Relaxed structures: amorphous As50Sb18Te32

A learned potential made each cell by melting and quenching, and DFT then relaxed it at 0 K.

A cell of the glass, with its volume free (As50Sb18Te32), relaxed in r2SCAN+rVV10:
100
Lattice="14.4719 0 0 0 14.4719 0 0 0 14.4719" pbc="T T T"
As 12.979 10.789 0.083
Te 11.949 4.702 0.275
Sb 1.16 7.029 0.532
As 7.98 0.369 0.551
Te 5.844 5.197 0.64
As 9.728 9.691 0.587
Sb 8.603 5.902 1.113
As 3.112 8.847 1.057
As 0.586 11.706 1.128
As 4.745 2.583 1.591
Te 3.324 14.461 1.707
As 9.286 11.805 1.791
Te 13.785 13.934 1.971
Te 8.014 8.473 2.178
As 12.333 9.597 2.174
Te 0.138 3.022 2.366
As 2.529 5.332 2.798
Sb 4.445 7.25 2.779
Te 10.329 1.017 2.852
As 11.51 11.829 2.926
Te 13.015 6.677 2.957
Te 0.325 9.993 3.121
As 8.185 2.557 3.277
Sb 1.287 0.79 3.59
As 3.718 3.372 3.738
Te 9.265 4.957 3.707
As 4.946 10.306 3.996
Te 5.865 13.816 4.121
As 5.966 4.371 4.272
As 11.593 2.65 4.464
As 3.677 12.357 4.502
As 3.204 8.685 4.742
Sb 13.735 4.679 4.757
As 1.403 6.267 4.788
As 11.202 11.533 5.32
Sb 11.311 8.7 5.43
As 13.026 0.885 5.525
As 8.093 1.612 5.562
Te 6.566 6.728 5.678
Sb 8.147 11.17 5.653
Te 13.826 11.885 5.79
As 6.196 3.049 6.353
As 5.708 10.234 6.352
As 10.053 2.816 6.482
As 0.224 2.44 6.603
Te 3.047 5.222 6.656
Te 11.615 5.837 6.742
As 4.369 7.775 6.784
As 8.936 8.838 6.756
As 4.045 11.963 6.944
Sb 5.769 14.029 7.035
Te 0.626 9.01 7.149
Te 2.017 0.509 7.345
As 11.488 1.032 7.507
As 12.544 9.35 7.749
Sb 7.341 4.95 7.914
Te 8.244 12.863 7.863
As 13.762 13.25 8.134
As 13.012 2.784 8.459
As 1.164 5.164 8.538
Sb 3.934 2.181 8.706
As 12.435 7.138 8.86
As 9.41 9.642 9.048
Te 1.487 7.628 9.469
Sb 1.019 11.665 9.494
As 11.8 12.597 9.528
Te 5.164 5.396 9.629
As 10.125 7.358 9.703
As 14.148 1.139 9.92
Sb 7.19 8.317 9.92
Te 4.355 14.055 9.976
Te 5.53 10.632 10.101
Te 7.913 1.884 10.283
As 2.538 3.95 10.288
Te 13.117 10.633 10.714
Te 10.523 4.089 10.989
Sb 7 13.759 11.002
As 12.244 0.057 11.12
As 1.481 13.589 11.347
As 3.335 9.873 11.412
Te 0.337 2.999 11.711
As 10.553 8.184 11.983
Sb 7.11 3.833 12.321
Sb 12.227 6.039 12.259
Te 4.671 2.38 12.471
As 8.089 7.926 12.506
Te 2.616 6.328 12.621
As 13.834 13.356 12.648
Te 2.902 11.974 12.907
As 8.357 10.344 13.048
Sb 10.909 2.466 13.279
Sb 4.583 8.332 13.304
Te 14.232 8.844 13.301
Sb 5.826 13.926 13.667
As 2.226 0.843 13.927
As 14.216 0.909 14.142
Te 10.022 13.319 14.206
As 8.468 2.706 14.374
As 3.004 3.201 14.38
Te 6.242 11.07 14.444

A cell of the glass, with its volume free (As50Sb18Te32), relaxed in r2SCAN+rVV10:
100
Lattice="14.3898 0 0 0 14.3898 0 0 0 14.3898" pbc="T T T"
As 4.771 11.776 0.21
As 6.069 1.368 0.269
Sb 9.068 4.555 0.347
Sb 2.028 10.313 0.295
Te 5.357 8.135 0.46
Te 13.527 9.799 0.622
As 4.231 14.158 0.822
As 0.608 3.682 0.954
As 3.007 3.152 1.151
Te 9.297 7.335 1.164
As 6.859 11.015 1.278
Sb 11.262 0.807 1.534
Te 10.388 12.382 1.476
Te 11.681 4.058 1.672
As 7.927 13.232 1.72
Te 1.313 12.659 1.88
As 1.528 6.801 2.006
As 7.39 3.672 2.351
As 2.826 8.897 2.435
As 3.432 5.212 2.476
As 0.112 3 3.316
Te 6.9 5.982 3.533
As 9.59 0.867 3.638
As 0.87 9.597 3.759
Sb 13.695 13.424 3.839
As 12.76 6.962 3.937
As 9.202 3.275 3.979
Te 4.044 12.027 4.144
As 12.602 4.457 4.207
As 0.774 7.178 4.346
Te 2.378 3.778 4.427
Te 12.186 10.992 4.403
As 6.518 9.301 4.525
As 8.947 9.294 4.537
Te 6.055 0.761 4.596
As 6.666 11.778 4.749
Sb 9.487 6.768 5.288
Te 11.557 0.884 5.402
Te 5.716 4.656 5.733
Sb 3.475 0.219 5.841
Te 3.801 7.579 5.81
As 10.54 12.566 5.842
Sb 2.237 10.48 5.906
Sb 7.637 2.586 6.054
As 12.179 7.499 6.325
Te 0.694 12.982 6.268
As 13.401 9.668 6.476
As 9.323 10.444 6.688
Te 0.234 2.085 6.806
As 5.883 8.77 6.891
Te 14.159 4.859 6.976
As 7.244 11.758 7.207
As 8.352 14.05 7.434
Sb 7.624 6.755 7.509
Te 10.203 4.008 7.796
Te 4.359 12.705 7.798
As 11.888 12.957 7.887
Sb 1.869 7.355 7.965
Te 2.606 1.607 8.541
As 12.486 10.618 8.602
Te 5.546 2.609 8.765
Sb 9.496 8.654 8.754
As 6.781 0.357 9.322
Sb 12.291 5.134 9.321
As 0.362 11.504 9.342
As 9.813 13.162 9.287
Te 2.965 5.278 9.534
Te 3.305 9.325 9.517
As 2.855 13.546 9.749
Sb 8.148 4.247 10.008
As 10.475 1.055 10.072
Te 7.228 9.566 10.173
Te 13.752 2.881 10.301
Sb 13.777 8.218 10.409
Te 13.755 13.606 10.577
As 8.25 1.66 10.876
Sb 4.469 7.212 10.991
As 0.659 10.315 11.533
Te 10.346 5.123 11.644
As 4.58 13.94 11.553
As 7.561 11.723 11.833
Te 11.18 8.388 11.914
Te 11.192 11.199 11.955
As 5.101 11.561 12.135
Te 0.199 6.259 12.294
As 11.221 0.453 12.384
As 1.781 1.635 12.478
As 5.357 2.414 12.509
As 13.566 11.932 12.746
Sb 12.534 2.801 12.804
Te 6.569 4.73 12.795
As 3.223 3.551 13.101
Sb 7.686 7.98 13.249
As 2.762 13.903 13.23
Te 2.956 7.333 13.425
As 8.417 10.494 13.84
As 7.748 14.158 13.8
As 9.535 1.453 13.915
As 0.049 1.521 14.241
Sb 12.667 7.245 14.256

A cell of the glass, with its volume free (As50Sb18Te32), relaxed in r2SCAN+rVV10:
100
Lattice="14.4157 0 0 0 14.4157 0 0 0 14.4157" pbc="T T T"
Te 4.951 10.905 0.347
Sb 8.31 13.157 0.352
As 11.204 3.546 0.64
As 4.263 4.922 0.583
Sb 11.123 9.984 0.689
Sb 7.318 8.415 0.967
As 10.579 5.959 1.135
As 1.255 7.177 1.079
Te 7.861 1.697 1.192
As 3.739 7.277 1.167
Sb 2.224 11.159 1.308
Te 6.589 5.301 1.75
As 3.105 14.003 1.926
Te 10.516 12.887 2.045
Te 0.452 14.299 2.227
Te 6.172 12.625 2.275
As 3.752 1.963 2.599
Te 12.858 5.633 2.699
Te 13.53 10.019 2.672
Te 9.41 8.651 2.924
Sb 1.165 2.631 3.029
Sb 9.809 1.573 3.259
As 0.802 8.088 3.378
Te 2.751 9.858 3.746
As 9.105 4.229 3.902
Te 3.101 5.5 4.034
As 5.83 8.304 4.054
Sb 8.529 11.461 4.066
Sb 5.489 3.946 4.534
Sb 12.87 12.452 4.466
As 11.138 5.544 4.676
Te 7.938 0.078 4.845
As 4.134 1.599 5.066
As 7.601 6.976 5.233
As 6.368 10.301 5.482
As 1.744 1.94 5.592
As 4.136 7.345 5.65
As 12.852 7.978 5.735
Te 12.316 0.673 5.824
As 12.508 4.006 5.984
Te 10.83 11.035 6.002
Te 0.784 12.275 6.084
Te 8.521 3.304 6.309
As 14.094 5.917 6.459
As 5.852 5.74 6.568
As 7.933 8.925 6.825
Sb 2.162 4.072 7.217
Te 0.577 8.844 7.2
Te 4.093 13.336 7.164
Sb 0.152 0.233 7.553
As 9.321 5.469 7.599
As 11.41 8.15 7.782
Sb 10.536 13.648 7.819
As 3.616 10.892 8.048
Sb 7.198 12.012 8.078
As 11.397 4.218 8.25
As 6.054 8.318 8.261
Te 4.424 2.858 8.512
As 12.808 6.235 8.523
As 12.919 9.973 8.493
As 5.911 14.255 8.901
Te 9.293 1.642 9.242
Te 0.361 3.324 9.324
Te 3.449 6.402 9.543
As 5.578 10.436 9.489
Te 12.762 13.447 9.557
As 1.448 8.041 9.829
As 1.888 11.432 9.781
Sb 7.949 4.961 9.864
Te 9.303 11.859 10.058
Te 7.329 7.675 10.444
As 2.481 13.737 10.481
As 13.963 6.696 10.684
As 4.891 13.179 10.916
Sb 3.026 2.612 10.955
Te 13.027 9.153 11
Sb 12.163 1.932 11.213
Te 10.505 5.293 11.155
Sb 8.434 14.359 11.243
As 2.682 5.157 11.744
As 3.21 10.865 11.801
Te 5.754 2.448 12.198
As 10.153 7.775 12.288
As 2.24 8.674 12.408
As 14.226 0.668 12.522
As 4.901 5.579 12.687
As 1.804 12.822 12.709
As 10.515 0.664 12.939
Sb 12.812 4.188 13.043
As 5.421 14.401 13.026
As 4.429 7.996 13.295
Te 12.793 11.85 13.273
Te 8.679 10.326 13.475
As 9.327 2.742 13.62
Te 8.32 6.335 13.692
Te 0.777 2.765 13.802
As 3.099 0.19 13.9
As 11.897 7.439 14.005
As 0.781 9.274 14.325
As 12.677 14.221 14.284

A cell of the glass, with its volume free (As50Sb18Te32), relaxed in r2SCAN+rVV10:
100
Lattice="14.5368 0 0 0 14.5368 0 0 0 14.5368" pbc="T T T"
As 5.321 5.465 0.068
As 14.051 9.31 0.196
Te 10.242 9.686 0.183
Te 10.152 1.45 0.326
Sb 5.518 10.025 0.314
Te 11.511 6.132 0.407
As 1.423 12.179 0.419
Sb 7.088 0.602 0.641
Te 7.872 5.635 0.607
Sb 12.771 3.598 0.897
As 12.295 12.794 0.935
As 1.801 9.773 1.129
Te 4.404 14.099 1.13
Te 0.145 5.598 1.67
Te 2.572 4.325 2.087
Te 8.29 12.957 2.073
Te 4.918 8.134 2.343
As 11.248 10.949 2.286
Te 13.468 9.644 2.732
Sb 7.69 7.919 2.805
As 6.134 11.766 2.94
Te 10.937 0.797 2.983
Sb 0.055 12.91 3.104
Te 0.887 1.125 3.377
Sb 4.464 1.033 3.539
As 12.07 3.093 3.45
Te 7.317 1.857 3.642
As 9.936 4.379 3.73
As 5.743 4.702 3.835
Te 2.479 11.47 3.935
Te 11.312 6.612 4.108
Sb 3.305 5.821 4.354
Te 7.754 10.297 4.549
As 5.544 13.419 4.745
As 7.467 6.152 4.818
Te 12.891 13.178 5.415
As 7.726 14.385 5.436
Te 0.951 7.91 5.555
As 5.358 3.373 5.912
As 13.945 4.301 6.005
Te 13.001 9.29 6.038
Sb 0.441 0.431 6.118
As 10.314 3.547 6.053
As 2.9 3.814 6.097
As 4.479 10.077 6.052
As 3.647 12.431 6.077
As 11.819 5.524 6.476
As 5.873 7.032 6.468
As 9.41 8.642 7.141
As 7.698 11.871 7.132
As 13.272 2.221 7.211
As 2.454 9.128 7.377
As 7.032 1.055 7.5
As 1.053 11.155 7.501
As 6.026 4.898 7.735
As 2.606 5.61 7.796
Te 4.426 0.705 7.886
Te 8.635 4.58 7.928
As 9.822 10.89 7.965
As 5.939 10.372 8.12
Te 10.187 14.52 8.107
As 0.213 5.144 8.21
As 7.194 8.215 8.211
As 13.308 10.423 8.362
As 0.465 2.795 8.931
As 7.811 13.733 8.919
As 10.646 7.425 8.958
As 2.557 11.802 9.334
As 1.891 14.216 9.331
As 13.045 8.14 9.351
Sb 4.898 2.506 10.128
Te 11.254 3.628 10.123
Te 13.985 13.79 10.247
Te 3.075 4.753 10.278
Sb 4.504 7.76 10.296
As 9.171 10.819 10.391
Sb 1.618 8.048 10.561
Sb 10.555 0.903 10.756
As 7.878 1.304 11.039
As 13.74 3.366 10.972
Te 7.597 5.493 10.986
As 9.881 8.491 11.073
Sb 0.931 10.809 11.201
Te 5.933 10.117 11.335
Te 11.26 12.163 11.305
Sb 3.52 0.256 11.417
As 12.267 8.837 11.653
Sb 13.577 1.064 12.342
Sb 12.778 6.267 12.364
As 5.825 6.746 12.447
Te 7.131 13.842 12.599
Sb 8.294 3.461 12.893
As 2.805 11.701 12.915
Te 0.993 6.785 13.059
As 7.168 8.659 13.256
Te 1.675 1.071 13.391
Te 5.513 3.07 13.445
As 3.226 9.401 13.662
As 13.79 11.668 13.884
Sb 10.04 12.506 13.91

A cell of the glass, with its volume free (As50Sb18Te32), relaxed in r2SCAN+rVV10:
100
Lattice="14.5475 0 0 0 14.5475 0 0 0 14.5475" pbc="T T T"
As 8.725 10.372 0.048
Te 8.164 14.192 0.515
As 6.429 11.039 0.699
As 9.457 6.646 0.834
Sb 2.904 5.536 0.893
As 11.527 2.255 1.043
As 3.188 9.595 1.172
As 5.51 8.824 1.333
As 2.841 0.919 1.353
As 4.381 13.441 1.42
As 4.897 2.373 1.512
As 11.002 14.413 1.545
Te 11.644 10.524 1.647
Sb 7.211 5.43 1.707
Te 0.562 4.244 1.799
As 8.349 3.052 1.989
As 11.363 5.743 2.096
Sb 14.217 7.942 2.463
As 2.948 11.705 2.518
Te 14.107 10.752 2.93
As 10.56 3.524 2.993
As 12.942 13.595 2.973
Te 4.273 4.396 3.142
Te 2.427 8.018 3.139
Te 8.519 9.5 3.37
As 13.987 1.182 3.589
Sb 1.966 0.246 3.798
Sb 5.88 8.661 3.998
Sb 7.315 12.854 4.369
Te 8.036 5.84 4.461
Te 4.657 11.3 4.507
Te 5.648 0.598 4.606
Sb 1.24 4.546 4.647
Sb 11.218 6.424 4.79
As 11.531 12.595 4.778
As 10.571 9.062 4.958
Te 9.904 0.056 5.314
As 2.588 2.294 5.347
Te 13.929 7.27 5.309
Te 13.258 3.876 5.802
As 13.499 1.322 6.005
As 6.677 4.423 6.163
Te 1.529 10.836 6.294
As 13.492 10.404 6.433
As 7.966 2.33 6.526
As 12.903 12.782 6.849
As 1.239 1.017 6.988
Sb 7.179 9.153 7.035
Te 7.2 12.004 7.084
Sb 4.843 0.185 7.313
Te 3.843 7.756 7.346
As 9.808 8.998 7.362
As 9.923 3.432 7.597
As 9.923 6.56 7.555
As 9.62 14.228 7.928
As 4.651 2.739 8.048
As 7.621 5.807 8.024
Te 1.588 4.885 8.144
As 10.906 12.123 8.16
As 6.786 1.601 8.598
Te 13.142 9.011 8.693
Sb 11.423 1.511 8.753
Sb 2.158 9.55 8.79
As 1.005 2.456 8.998
As 8.659 4.086 9.601
Sb 4.412 6.004 9.559
As 6.322 9.357 9.566
As 12.537 4.467 9.744
Te 3.629 11.88 9.706
Te 3.334 1.891 10.143
Te 1.083 12.942 10.062
Sb 10.389 6.106 10.18
Sb 0.136 6.123 10.385
As 6.767 7.111 10.381
Te 11.862 12.767 10.503
Te 8.649 10.136 10.706
As 12.789 10.311 10.983
Te 10.107 1.646 11.229
Te 2.978 7.529 11.422
As 0.615 10.859 11.59
Sb 7.22 12.528 11.603
Te 12.806 3.135 11.984
Te 0.976 4.352 12.353
Sb 5.857 7.678 12.798
As 8.702 8.598 12.901
Te 12.541 7.441 13.031
As 5.435 11.034 12.97
Te 6.178 4.71 13.1
Te 6.076 0.579 13.204
Sb 3.921 13.256 13.346
As 9.225 12.447 13.374
As 9.918 5.053 13.55
As 12.373 11.454 13.821
As 12.014 13.949 13.86
As 4.007 3.449 13.985
Te 0.44 8.413 13.979
As 0.274 11.597 14.027
As 12.359 5.047 14.11
Te 0.046 14.319 14.198
As 9.413 2.732 14.318

A cell of the glass, with its volume free (As50Sb18Te32), relaxed in r2SCAN+rVV10:
100
Lattice="14.4743 0 0 0 14.4743 0 0 0 14.4743" pbc="T T T"
Sb 11.434 2.336 0.029
As 6.021 8.96 0.062
Sb 3.372 8.413 0.258
Te 8.918 5.215 0.396
Te 3.57 5.56 0.437
As 13.969 1.462 0.601
Te 1.757 12.031 0.601
Sb 6.392 3.743 0.939
Te 7.972 1.444 1.382
Te 10.227 8.933 1.443
As 7.028 12.492 1.388
Sb 4.135 13.479 1.375
Te 3.437 1.794 1.588
As 12.792 5.524 1.815
Te 12.741 12.823 1.764
As 10.465 14.098 1.923
As 10.788 4.052 2.036
As 5.697 10.501 2.036
Sb 7.897 7.532 2.243
As 1.002 7.475 2.847
As 9.103 12.087 2.813
As 3.191 8.697 2.9
As 3.738 5.464 3.104
Sb 0.094 0.051 3.27
Sb 1.833 10.973 3.259
Sb 11.749 7.477 3.426
As 13.832 9.242 3.368
As 1.803 3.981 3.708
As 5.727 4.102 3.684
As 4.738 1.861 3.884
Te 12.771 2.188 4.024
Te 7.146 9.702 4.123
Te 3.897 12.795 4.117
As 10.773 0.459 4.219
Sb 8.308 1.56 4.241
Te 8.887 5.774 4.389
Te 7.732 13.287 4.751
Sb 11.311 12.094 5.079
Sb 1.503 6.275 5.204
As 3.169 2.958 5.477
Te 14.123 12.676 5.48
Te 10.503 9.431 5.778
Te 1.821 0.699 6.018
Sb 13.839 9.384 6.084
Te 13.341 6.532 6.2
Te 7.564 7.209 6.308
Te 2.263 9.537 6.264
Te 4.981 6.117 6.444
Sb 10.347 3.803 7.335
Te 5.435 11.394 7.405
As 11.094 13.099 7.554
As 14.298 1.124 7.733
Te 9.121 1.205 7.721
As 14.244 3.571 7.686
Te 6.786 2.761 8.129
As 5.001 7.86 8.45
As 9.462 11.494 8.446
Sb 2.842 12.042 8.394
As 11.209 9.636 8.465
As 8.263 4.919 8.701
As 1.823 4.376 8.844
As 9.868 7.54 8.828
Sb 2.334 8.129 8.924
Te 13.205 12.407 9.034
Te 3.179 2.201 9.272
Te 12.2 3.773 9.454
As 1.225 0.499 9.682
As 4.653 13.601 9.734
As 6.255 11.753 9.872
Sb 5.277 5.665 9.972
As 8.066 8.555 10.211
As 2.635 10.324 10.482
As 11.497 14.051 10.641
Te 13.789 8.143 10.761
As 9.698 12.346 10.806
Sb 11.022 6.466 11.009
As 5.013 9.925 11.005
As 11.306 10.444 11.014
Sb 6.928 1.245 11.155
As 8.76 4.829 11.167
As 1.032 4.88 11.159
As 14.357 1.707 11.394
Te 3.033 6.543 11.598
As 7.17 6.669 11.599
Te 9.618 1.518 11.894
As 13.351 11.281 12.141
Te 3.692 13.779 12.169
As 1.793 2.888 12.437
Te 5.662 3.388 12.385
Te 9.608 8.852 12.412
As 12.207 13.368 12.934
As 12.801 4.149 13.003
As 14.453 14.44 13.147
As 14.239 7.609 13.301
As 5.104 10.942 13.291
As 5.979 14.387 13.338
As 7.226 12.21 13.377
As 12.163 6.299 14.028
As 0.368 3.668 14.343
Te 13.395 9.89 14.403
